Relaxed structures from a DFT study of interstitial K at the Frank partial of interstitial type in Si (Fd-3m)

They can include metastable forms and reference structures, such as a clean host or a free molecule. Learned potentials proposed many of the starting structures, and made any amorphous part.

The defect in the dipole's cell (KSi624, charge -1), relaxed in r2SCAN:
625
Lattice="20.0514 -20.3168 -0.0005 20.2121 20.3168 -0.0013 0 0 15.3992" pbc="T T T"
Si 25.354 -12.392 0.007
Si 25.377 -10.05 0.035
Si 18.653 -9.76 0.015
Si 14.121 -9.168 0.008
Si 20.904 -9.005 0.026
Si 14.142 -6.776 0.04
Si 23.317 5.933 0.041
Si 25.546 6.824 0.038
Si 18.797 9.02 0.024
Si 25.572 9.211 0.006
Si 21.041 9.781 0.008
Si 14.33 10.034 0.037
Si 14.352 12.375 0.01
Si 27.66 -9.523 0.072
Si 27.676 -7.141 0.075
Si 20.943 -6.651 0.054
Si 29.97 -6.675 0.101
Si 23.226 -5.955 0.061
Si 16.377 -5.903 0.056
Si 23.285 -3.572 0.077
Si 16.388 -3.523 0.1
Si 11.803 -2.815 0.113
Si 25.585 -2.849 0.072
Si 18.666 -2.74 0.099
Si 21.023 2.756 0.092
Si 14.159 2.883 0.143
Si 16.443 3.598 0.114
Si 23.297 3.553 0.072
Si 16.491 5.972 0.076
Si 9.775 6.554 0.108
Si 18.767 6.67 0.056
Si 12.046 7.11 0.082
Si 12.052 9.478 0.054
Si 29.983 -4.319 0.164
Si 18.701 -0.368 0.167
Si 20.972 0.383 0.152
Si 9.751 4.16 0.161
Si 14.17 0.464 0.26
Si 11.909 -0.299 0.417
Si 8.299 -1.335 1.479
Si 6.012 -1.132 1.609
Si 5.945 1.128 1.666
Si 19.729 -19.146 1.787
Si 6.388 -4.759 1.845
Si 8.507 -3.631 1.841
Si 35.909 -1.973 1.809
Si 33.806 -1.163 1.781
K 28.057 0.411 1.817
Si 33.627 1.097 1.779
Si 31.316 1.215 1.757
Si 3.835 1.958 1.758
Si 37.789 1.972 1.791
Si 22.13 16.021 1.844
Si 22.087 18.36 1.753
Si 19.939 19.161 1.785
Si 24.109 -16.059 1.877
Si 17.546 -16.001 1.867
Si 19.742 -15.204 1.873
Si 26.437 -13.254 1.931
Si 13.062 -13.236 1.889
Si 19.752 -12.871 1.905
Si 15.25 -12.247 1.904
Si 21.988 -12.138 1.917
Si 15.273 -9.884 1.93
Si 22.022 -9.801 1.947
Si 10.814 -9.577 1.899
Si 17.505 -9.022 1.943
Si 10.861 -7.197 1.89
Si 33.358 -4.776 1.919
Si 35.645 -4.273 1.886
Si 31.13 3.57 1.873
Si 6.353 4.739 1.894
Si 33.259 4.744 1.87
Si 26.74 6.031 1.935
Si 28.852 7.208 1.897
Si 22.191 9.044 1.933
Si 28.891 9.59 1.895
Si 17.684 9.815 1.946
Si 24.415 9.913 1.922
Si 17.71 12.15 1.916
Si 24.429 12.266 1.889
Si 19.939 12.89 1.896
Si 13.277 13.217 1.938
Si 26.616 13.233 1.869
Si 19.94 15.221 1.865
Si 28.745 -10.454 1.999
Si 24.299 -9.169 1.961
Si 31.046 -7.619 1.99
Si 24.344 -6.799 1.983
Si 17.533 -6.657 1.975
Si 26.629 -6.167 2
Si 12.984 -6.035 1.968
Si 19.8 -5.877 1.983
Si 26.691 -3.744 2.015
Si 12.971 -3.599 2.027
Si 19.837 -3.511 2.012
Si 22.136 -2.784 2.009
Si 15.232 -2.743 2.032
Si 22.207 -0.408 2.037
Si 24.516 0.374 2.021
Si 17.589 2.794 2.039
Si 24.491 2.767 1.983
Si 19.876 3.533 2.015
Si 26.77 3.567 1.953
Si 19.91 5.897 1.982
Si 13.106 6.189 2.019
Si 22.17 6.682 1.964
Si 15.385 6.816 1.997
Si 8.69 7.488 2.018
Si 15.413 9.177 1.968
Si 10.981 10.354 1.988
Si 28.991 -3.147 2.059
Si 17.564 0.418 2.095
Si 10.784 3.153 2.12
Si 13.065 3.787 2.058
Si 15.3 -0.348 2.157
Si 10.868 0.717 2.416
Si 8.82 -0.063 3.341
Si 5.033 -1.919 3.556
Si 7.143 1.598 3.586
Si 20.744 -18.342 3.715
Si 32.665 -1.672 3.716
Si 2.879 -1.151 3.669
Si 36.866 -1.153 3.741
Si 30.97 -0.055 3.723
Si 2.833 1.161 3.685
Si 36.803 1.161 3.719
Si 34.644 1.92 3.681
Si 18.95 18.355 3.727
Si 20.82 -16 3.793
Si 23.037 -15.261 3.804
Si 16.446 -15.235 3.795
Si 16.426 -12.912 3.825
Si 23.075 -12.948 3.838
Si 18.64 -12.099 3.833
Si 11.961 -10.235 3.827
Si 9.712 -6.54 3.804
Si 5.183 -4.208 3.76
Si 9.73 -4.15 3.787
Si 32.244 -3.953 3.833
Si 7.436 3.883 3.816
Si 29.97 4.165 3.833
Si 34.486 4.217 3.789
Si 29.991 6.556 3.826
Si 32.124 7.716 3.819
Si 25.584 9.183 3.833
Si 27.743 10.253 3.816
Si 21.05 12.121 3.822
Si 27.788 12.618 3.796
Si 16.625 12.946 3.843
Si 23.258 12.941 3.805
Si 16.658 15.259 3.815
Si 23.225 15.259 3.772
Si 18.867 16.012 3.79
Si 25.353 -12.392 3.857
Si 25.378 -10.05 3.883
Si 18.657 -9.757 3.864
Si 27.661 -9.526 3.917
Si 14.122 -9.168 3.858
Si 20.908 -9.002 3.875
Si 27.685 -7.149 3.918
Si 14.144 -6.775 3.888
Si 29.984 -6.716 3.911
Si 20.947 -6.65 3.904
Si 23.23 -5.955 3.912
Si 16.381 -5.901 3.903
Si 29.949 -4.387 3.943
Si 23.276 -3.576 3.937
Si 16.396 -3.52 3.946
Si 18.679 -2.738 3.942
Si 29.122 -1.472 3.895
Si 21.046 2.752 3.929
Si 23.325 3.538 3.913
Si 23.331 5.919 3.881
Si 16.489 5.973 3.924
Si 18.766 6.671 3.901
Si 25.57 6.782 3.86
Si 12.044 7.114 3.946
Si 18.796 9.021 3.872
Si 12.05 9.483 3.929
Si 21.04 9.782 3.852
Si 14.329 10.035 3.894
Si 14.351 12.375 3.87
Si 25.568 -2.871 3.954
Si 11.8 -2.815 3.961
Si 18.74 -0.367 3.989
Si 21.033 0.379 3.965
Si 27.909 2.844 4.015
Si 14.157 2.883 3.991
Si 16.442 3.599 3.958
Si 9.749 4.161 4.011
Si 9.773 6.555 3.96
Si 25.561 -0.446 4.085
Si 14.164 0.464 4.104
Si 11.905 -0.299 4.264
Si 27.772 0.33 4.723
Si 8.297 -1.335 5.327
Si 6.011 -1.132 5.458
Si 5.941 1.129 5.517
Si 19.74 -19.143 5.645
Si 33.726 1.122 5.615
Si 31.45 1.328 5.58
Si 3.83 1.96 5.611
Si 22.095 18.36 5.61
Si 19.949 19.163 5.647
Si 24.11 -16.057 5.726
Si 17.548 -15.996 5.717
Si 19.745 -15.2 5.723
Si 13.08 -13.215 5.744
Si 10.812 -9.574 5.748
Si 10.861 -7.195 5.738
Si 6.388 -4.759 5.692
Si 35.635 -4.268 5.739
Si 8.506 -3.63 5.689
Si 35.896 -1.97 5.678
Si 33.796 -1.142 5.652
Si 37.802 1.977 5.651
Si 31.184 3.639 5.744
Si 6.354 4.743 5.745
Si 33.3 4.774 5.732
Si 28.887 9.598 5.744
Si 24.416 9.91 5.746
Si 24.43 12.265 5.723
Si 19.942 12.889 5.746
Si 26.616 13.233 5.713
Si 19.943 15.219 5.716
Si 22.133 16.021 5.693
Si 26.44 -13.249 5.781
Si 19.755 -12.868 5.755
Si 15.263 -12.235 5.755
Si 21.991 -12.134 5.766
Si 15.279 -9.877 5.78
Si 22.026 -9.796 5.797
Si 24.304 -9.162 5.81
Si 17.508 -9.018 5.792
Si 24.352 -6.792 5.832
Si 17.533 -6.656 5.824
Si 26.641 -6.166 5.841
Si 12.984 -6.035 5.815
Si 19.798 -5.878 5.832
Si 33.341 -4.761 5.76
Si 28.963 -3.069 5.776
Si 19.874 3.532 5.847
Si 19.91 5.895 5.821
Si 26.704 6.079 5.813
Si 22.169 6.683 5.797
Si 15.384 6.816 5.847
Si 28.837 7.22 5.753
Si 22.191 9.044 5.773
Si 15.413 9.177 5.819
Si 17.685 9.815 5.796
Si 17.712 12.149 5.769
Si 13.266 13.232 5.794
Si 28.746 -10.442 5.85
Si 31.022 -7.55 5.865
Si 26.686 -3.744 5.867
Si 12.972 -3.598 5.873
Si 19.831 -3.514 5.865
Si 22.122 -2.778 5.868
Si 15.234 -2.743 5.876
Si 22.127 -0.401 5.923
Si 17.569 0.417 5.916
Si 17.589 2.793 5.877
Si 24.454 2.771 5.861
Si 26.702 3.649 5.887
Si 13.064 3.785 5.908
Si 13.107 6.186 5.874
Si 8.693 7.496 5.87
Si 10.973 10.402 5.859
Si 15.303 -0.348 5.99
Si 24.391 0.378 5.96
Si 10.783 3.152 5.969
Si 10.865 0.717 6.264
Si 28.715 -0.712 6.737
Si 8.818 -0.062 7.19
Si 5.039 -1.92 7.408
Si 30.841 0.06 7.42
Si 7.141 1.599 7.435
Si 32.544 -1.597 7.54
Si 2.887 -1.151 7.524
Si 2.834 1.161 7.541
Si 34.67 1.929 7.547
Si 20.745 -18.339 7.576
Si 20.824 -15.996 7.644
Si 5.186 -4.21 7.61
Si 9.73 -4.147 7.635
Si 36.868 -1.149 7.597
Si 36.822 1.164 7.584
Si 27.787 12.626 7.644
Si 23.262 12.936 7.647
Si 23.229 15.255 7.618
Si 18.869 16.01 7.64
Si 18.95 18.352 7.583
Si 23.042 -15.256 7.654
Si 16.46 -15.229 7.651
Si 16.432 -12.907 7.677
Si 23.08 -12.942 7.689
Si 25.36 -12.381 7.706
Si 18.645 -12.095 7.684
Si 11.96 -10.23 7.676
Si 25.386 -10.036 7.733
Si 18.659 -9.754 7.714
Si 14.121 -9.166 7.707
Si 20.909 -8.999 7.724
Si 14.141 -6.774 7.737
Si 9.712 -6.536 7.652
Si 32.25 -3.89 7.676
Si 7.436 3.883 7.666
Si 29.958 4.189 7.68
Si 34.505 4.225 7.651
Si 23.306 5.943 7.73
Si 29.988 6.574 7.675
Si 18.766 6.669 7.745
Si 25.526 6.855 7.705
Si 32.123 7.724 7.668
Si 18.798 9.019 7.719
Si 25.562 9.231 7.68
Si 21.042 9.781 7.696
Si 14.328 10.039 7.743
Si 27.739 10.265 7.665
Si 21.053 12.12 7.669
Si 14.348 12.381 7.717
Si 16.624 12.948 7.694
Si 16.657 15.261 7.663
Si 27.671 -9.503 7.768
Si 27.682 -7.116 7.772
Si 20.946 -6.646 7.752
Si 29.944 -6.528 7.765
Si 16.377 -5.903 7.752
Si 23.23 -5.949 7.759
Si 29.919 -4.097 7.77
Si 23.282 -3.567 7.788
Si 16.387 -3.524 7.794
Si 11.802 -2.815 7.809
Si 25.575 -2.835 7.804
Si 18.664 -2.741 7.791
Si 18.679 -0.368 7.839
Si 20.936 0.386 7.813
Si 21.007 2.759 7.78
Si 14.158 2.88 7.838
Si 16.441 3.596 7.802
Si 23.274 3.564 7.761
Si 16.491 5.971 7.771
Si 9.774 6.557 7.809
Si 12.044 7.118 7.796
Si 12.047 9.492 7.777
Si 25.508 -0.405 7.942
Si 14.167 0.462 7.945
Si 27.853 2.93 7.859
Si 9.75 4.161 7.861
Si 11.908 -0.3 8.107
Si 27.699 0.491 8.413
Si 8.303 -1.333 9.178
Si 6.017 -1.133 9.31
Si 5.945 1.128 9.369
Si 33.657 1.135 9.438
Si 31.366 1.325 9.385
Si 19.738 -19.144 9.506
Si 6.391 -4.757 9.543
Si 8.509 -3.629 9.539
Si 35.841 -1.953 9.507
Si 33.727 -1.127 9.472
Si 3.835 1.961 9.464
Si 37.799 1.976 9.521
Si 22.137 16.013 9.543
Si 22.099 18.355 9.46
Si 19.955 19.162 9.497
Si 24.111 -16.056 9.577
Si 17.557 -15.997 9.57
Si 19.751 -15.2 9.574
Si 13.078 -13.214 9.591
Si 26.441 -13.246 9.631
Si 19.755 -12.869 9.606
Si 15.261 -12.235 9.604
Si 21.99 -12.136 9.617
Si 15.276 -9.877 9.63
Si 22.021 -9.8 9.647
Si 10.812 -9.567 9.598
Si 17.506 -9.02 9.642
Si 10.86 -7.19 9.588
Si 33.34 -4.748 9.598
Si 35.632 -4.257 9.581
Si 31.171 3.644 9.583
Si 6.356 4.745 9.594
Si 33.295 4.774 9.58
Si 26.664 6.168 9.642
Si 28.831 7.241 9.599
Si 22.185 9.055 9.625
Si 28.885 9.613 9.594
Si 17.689 9.812 9.645
Si 24.405 9.934 9.602
Si 17.715 12.147 9.617
Si 24.425 12.28 9.578
Si 19.945 12.885 9.596
Si 13.261 13.243 9.636
Si 26.617 13.236 9.565
Si 19.945 15.216 9.565
Si 28.745 -10.438 9.697
Si 24.297 -9.167 9.66
Si 31.008 -7.503 9.679
Si 24.33 -6.8 9.684
Si 17.528 -6.659 9.673
Si 26.612 -6.172 9.698
Si 12.983 -6.034 9.666
Si 19.791 -5.881 9.68
Si 26.638 -3.754 9.731
Si 12.969 -3.599 9.724
Si 19.819 -3.518 9.712
Si 22.105 -2.779 9.712
Si 15.228 -2.745 9.727
Si 22.033 -0.402 9.744
Si 24.253 0.399 9.743
Si 17.574 2.794 9.73
Si 24.407 2.8 9.693
Si 19.853 3.539 9.701
Si 26.624 3.778 9.669
Si 19.899 5.901 9.674
Si 13.11 6.186 9.72
Si 22.153 6.696 9.651
Si 15.388 6.814 9.696
Si 8.694 7.499 9.718
Si 15.416 9.175 9.666
Si 10.963 10.434 9.688
Si 28.898 -3.059 9.813
Si 15.283 -0.351 9.844
Si 17.536 0.418 9.773
Si 10.786 3.152 9.819
Si 13.068 3.783 9.758
Si 10.875 0.715 10.115
Si 28.712 -0.623 10.424
Si 8.826 -0.063 11.041
Si 5.043 -1.922 11.259
Si 30.808 0.054 11.262
Si 7.15 1.599 11.284
Si 20.748 -18.34 11.43
Si 32.511 -1.605 11.383
Si 2.891 -1.153 11.372
Si 36.844 -1.151 11.425
Si 2.836 1.16 11.393
Si 36.765 1.162 11.431
Si 34.594 1.915 11.397
Si 18.933 18.354 11.418
Si 20.824 -15.998 11.497
Si 23.041 -15.258 11.505
Si 16.457 -15.236 11.498
Si 16.427 -12.913 11.526
Si 23.077 -12.945 11.539
Si 18.64 -12.1 11.534
Si 11.957 -10.23 11.525
Si 9.712 -6.534 11.504
Si 5.187 -4.211 11.462
Si 9.731 -4.146 11.488
Si 32.269 -3.904 11.528
Si 7.438 3.885 11.515
Si 29.942 4.186 11.509
Si 34.502 4.216 11.494
Si 29.982 6.573 11.517
Si 32.119 7.723 11.514
Si 25.554 9.254 11.535
Si 27.738 10.271 11.518
Si 21.054 12.119 11.524
Si 27.787 12.63 11.497
Si 23.264 12.934 11.509
Si 16.623 12.95 11.537
Si 16.654 15.265 11.506
Si 23.23 15.253 11.475
Si 18.866 16.011 11.485
Si 25.357 -12.387 11.556
Si 25.378 -10.043 11.583
Si 18.654 -9.759 11.564
Si 27.664 -9.517 11.618
Si 14.119 -9.168 11.557
Si 20.903 -9.006 11.575
Si 27.668 -7.134 11.619
Si 14.139 -6.776 11.588
Si 20.934 -6.654 11.603
Si 29.939 -6.584 11.619
Si 23.215 -5.959 11.613
Si 16.374 -5.905 11.603
Si 23.25 -3.578 11.642
Si 16.383 -3.526 11.646
Si 18.658 -2.742 11.642
Si 20.99 2.763 11.628
Si 27.762 3.026 11.57
Si 23.25 3.579 11.604
Si 16.492 5.971 11.624
Si 23.295 5.956 11.581
Si 18.767 6.669 11.603
Si 25.507 6.889 11.555
Si 12.044 7.125 11.636
Si 18.799 9.019 11.573
Si 12.045 9.504 11.609
Si 21.043 9.781 11.555
Si 14.328 10.04 11.587
Si 14.347 12.382 11.557
Si 29.96 -4.192 11.656
Si 11.803 -2.815 11.662
Si 25.533 -2.848 11.654
Si 18.654 -0.369 11.69
Si 25.321 -0.412 11.667
Si 20.898 0.389 11.659
Si 14.159 2.878 11.691
Si 16.442 3.596 11.66
Si 9.753 4.162 11.71
Si 9.775 6.559 11.658
Si 14.171 0.461 11.807
Si 11.911 -0.3 11.965
Si 27.412 0.635 11.967
Si 8.304 -1.334 13.029
Si 6.018 -1.133 13.161
Si 5.951 1.128 13.217
Si 19.719 -19.145 13.348
Si 35.84 -1.956 13.344
Si 33.722 -1.142 13.309
Si 33.574 1.119 13.3
Si 31.258 1.257 13.278
Si 3.842 1.96 13.311
Si 22.093 18.357 13.303
Si 19.946 19.161 13.333
Si 24.112 -16.057 13.426
Si 17.546 -16.002 13.421
Si 19.742 -15.205 13.425
Si 13.071 -13.226 13.435
Si 10.812 -9.568 13.448
Si 10.86 -7.191 13.44
Si 6.39 -4.759 13.397
Si 35.637 -4.261 13.43
Si 8.509 -3.63 13.391
Si 37.774 1.971 13.359
Si 31.165 3.602 13.407
Si 6.356 4.743 13.444
Si 33.285 4.758 13.415
Si 28.835 7.237 13.446
Si 28.886 9.61 13.444
Si 24.428 12.27 13.442
Si 19.943 12.887 13.445
Si 26.617 13.234 13.421
Si 19.942 15.218 13.413
Si 22.133 16.017 13.393
Si 26.44 -13.249 13.481
Si 19.749 -12.873 13.456
Si 15.255 -12.243 13.452
Si 21.985 -12.142 13.467
Si 28.744 -10.442 13.549
Si 15.273 -9.883 13.479
Si 22.016 -9.806 13.497
Si 24.292 -9.177 13.511
Si 17.503 -9.024 13.492
Si 31.02 -7.537 13.532
Si 24.326 -6.812 13.533
Si 17.525 -6.662 13.525
Si 26.608 -6.192 13.544
Si 12.984 -6.034 13.517
Si 19.787 -5.886 13.533
Si 33.351 -4.763 13.455
Si 24.396 2.796 13.519
Si 26.606 3.797 13.467
Si 19.906 5.898 13.533
Si 26.661 6.18 13.474
Si 22.162 6.69 13.516
Si 15.387 6.815 13.546
Si 22.188 9.05 13.485
Si 15.415 9.176 13.514
Si 17.687 9.814 13.495
Si 24.412 9.919 13.475
Si 10.967 10.41 13.534
Si 17.713 12.148 13.463
Si 13.268 13.23 13.483
Si 26.669 -3.783 13.56
Si 12.971 -3.598 13.577
Si 19.811 -3.523 13.565
Si 22.093 -2.785 13.567
Si 15.232 -2.743 13.582
Si 21.994 -0.41 13.584
Si 17.559 0.418 13.646
Si 24.193 0.392 13.558
Si 17.583 2.794 13.59
Si 19.866 3.535 13.566
Si 13.067 3.783 13.605
Si 13.109 6.185 13.562
Si 8.693 7.495 13.568
Si 28.989 -3.277 13.668
Si 15.298 -0.349 13.707
Si 10.785 3.152 13.669
Si 10.873 0.716 13.967
Si 27.552 0.521 14.347
Si 8.825 -0.064 14.892
Si 28.93 -1.315 14.967
Si 5.036 -1.921 15.107
Si 7.149 1.597 15.135
Si 2.882 -1.152 15.218
Si 30.874 -0.069 15.19
Si 2.836 1.159 15.234
Si 34.57 1.903 15.239
Si 27.851 2.925 15.248
Si 20.747 -18.342 15.266
Si 20.822 -16 15.344
Si 16.44 -15.242 15.349
Si 5.184 -4.209 15.311
Si 9.731 -4.148 15.339
Si 32.61 -1.653 15.27
Si 36.849 -1.154 15.265
Si 25.493 -0.414 15.335
Si 36.749 1.159 15.275
Si 29.965 4.17 15.328
Si 34.479 4.206 15.343
Si 23.226 15.256 15.325
Si 18.866 16.012 15.334
Si 18.937 18.355 15.259
Si 23.038 -15.261 15.354
Si 16.42 -12.918 15.375
Si 23.075 -12.948 15.388
Si 18.635 -12.103 15.384
Si 11.96 -10.233 15.374
Si 9.712 -6.538 15.356
Si 32.278 -3.942 15.391
Si 7.437 3.883 15.365
Si 29.994 6.56 15.36
Si 32.124 7.719 15.36
Si 27.742 10.259 15.373
Si 21.051 12.121 15.375
Si 27.788 12.623 15.35
Si 16.625 12.947 15.385
Si 23.26 12.937 15.362
Si 16.657 15.261 15.356
